Relaxed structures from a DFT study of a neutral In atom on Al's site in clean AlN(000-1)-2×2 with Al adatoms

They can include metastable forms and reference structures, such as a clean host or a free molecule. Learned potentials proposed many of the starting structures, and made any amorphous part.

A slab (Al62H18InN63), relaxed in r2SCAN+rVV10 with the first 45 atoms held:
144
Lattice="10.7519 0 0 -5.3759 9.3114 0 0 0 27.5" pbc="T T F"
H 3.158 0.852 6
H 8.435 2.309 6
H -0.841 3.047 6
H -2.218 3.955 6
H 3.059 5.413 6
H 4.535 6.151 6
H 3.158 7.059 6
H -2.317 8.517 6
H -0.841 9.255 6
N 3.584 0 6.337
N -1.792 3.104 6.337
N 3.584 6.208 6.337
H 8.96 0 6.707
H 0.896 1.552 6.707
H 6.272 1.552 6.707
H 3.584 3.104 6.707
H 0.896 4.656 6.707
H 6.272 4.656 6.707
H -1.792 6.208 6.707
H -4.48 7.76 6.707
H 0.896 7.76 6.707
Al 3.584 0 8.287
Al 8.96 0 8.287
Al 0.896 1.552 8.287
Al 6.272 1.552 8.287
Al -1.792 3.104 8.287
Al 3.584 3.104 8.287
Al 0.896 4.656 8.287
Al 6.272 4.656 8.287
Al -1.792 6.208 8.287
Al 3.584 6.208 8.287
Al -4.48 7.76 8.287
Al 0.896 7.76 8.287
N 1.792 0 8.875
N 7.168 0 8.875
N -0.896 1.552 8.875
N 4.48 1.552 8.875
N 1.792 3.104 8.875
N 7.168 3.104 8.875
N -0.896 4.656 8.875
N 4.48 4.656 8.875
N -3.584 6.208 8.875
N 1.792 6.208 8.875
N -0.896 7.76 8.875
N 4.48 7.76 8.875
Al 4.49 1.532 10.748
Al 1.774 3.105 10.733
Al 4.488 4.674 10.741
Al 1.797 0.002 10.769
Al 9.849 1.554 10.766
Al 7.167 3.102 10.769
Al -0.9 4.653 10.772
Al -3.581 6.213 10.757
Al 1.797 6.203 10.77
Al -0.896 7.758 10.766
Al 4.482 7.761 10.772
Al 1.794 9.309 10.757
N 3.585 3.105 11.214
N 8.959 0.002 11.386
N 6.276 1.55 11.395
N 0.892 1.552 11.384
N 8.956 3.102 11.396
N 0.896 4.655 11.397
N 6.273 4.659 11.384
N -1.791 6.21 11.386
N 3.586 6.207 11.4
N -4.476 7.763 11.392
N 0.897 7.755 11.381
N -1.791 9.307 11.399
Al 8.957 0.002 13.276
Al 0.849 1.536 13.266
Al 6.308 1.523 13.288
In 3.578 3.115 13.305
Al 8.95 3.103 13.287
Al 0.853 4.67 13.289
Al 6.31 4.689 13.266
Al -1.791 6.212 13.276
Al 3.594 6.252 13.292
Al -4.474 7.768 13.284
Al 0.901 7.752 13.263
Al -1.784 9.266 13.291
N 1.789 0.021 13.905
N 4.574 1.39 13.948
N 9.834 1.544 13.906
N 7.151 3.117 13.905
N -0.928 4.664 13.881
N -3.566 6.224 13.904
N 1.791 6.21 13.907
N -0.872 7.73 13.908
N 4.49 7.792 13.881
N 1.806 9.276 13.907
N 1.586 3.09 13.977
N 4.595 4.827 13.979
Al 1.781 0.017 15.799
Al 4.498 1.521 15.796
Al -0.888 1.552 15.797
Al 1.743 3.093 15.835
Al 7.159 3.122 15.799
Al -0.903 4.662 15.756
Al 4.515 4.693 15.836
Al 1.782 6.226 15.803
Al 7.164 6.201 15.796
Al -0.879 7.754 15.798
Al 4.479 7.769 15.756
Al 1.789 9.295 15.798
N 3.579 3.113 16.313
N 8.958 3.103 16.349
N -4.478 7.761 16.349
N 8.957 0.007 16.356
N 6.297 1.552 16.363
N 0.888 4.674 16.368
N -1.796 6.214 16.356
N 3.572 6.224 16.368
N -1.804 9.291 16.363
N 0.885 1.542 16.573
N 6.286 4.661 16.573
N 0.893 7.765 16.558
Al 3.633 0.092 18.213
Al 6.168 1.556 18.213
Al 3.635 3.016 18.182
Al -1.739 3.203 18.208
Al 0.774 4.669 18.22
Al -1.741 6.114 18.211
Al 3.634 6.321 18.22
Al 6.16 7.763 18.208
Al 3.639 9.221 18.211
Al 0.891 1.549 18.554
Al 6.277 4.659 18.554
Al 0.893 7.765 18.553
N 4.476 1.56 18.75
N -0.906 4.659 18.793
N 4.483 7.77 18.792
N 7.229 0.111 18.975
N 9.73 1.557 18.971
N 7.23 2.999 18.976
N 1.852 3.214 18.952
N 4.354 4.659 18.952
N 1.851 6.105 18.979
N -3.525 6.319 18.971
N -1.022 7.762 18.975
N -3.524 9.206 18.976
Al 8.066 1.555 19.788
Al 2.69 4.653 19.774
Al -2.692 7.759 19.789
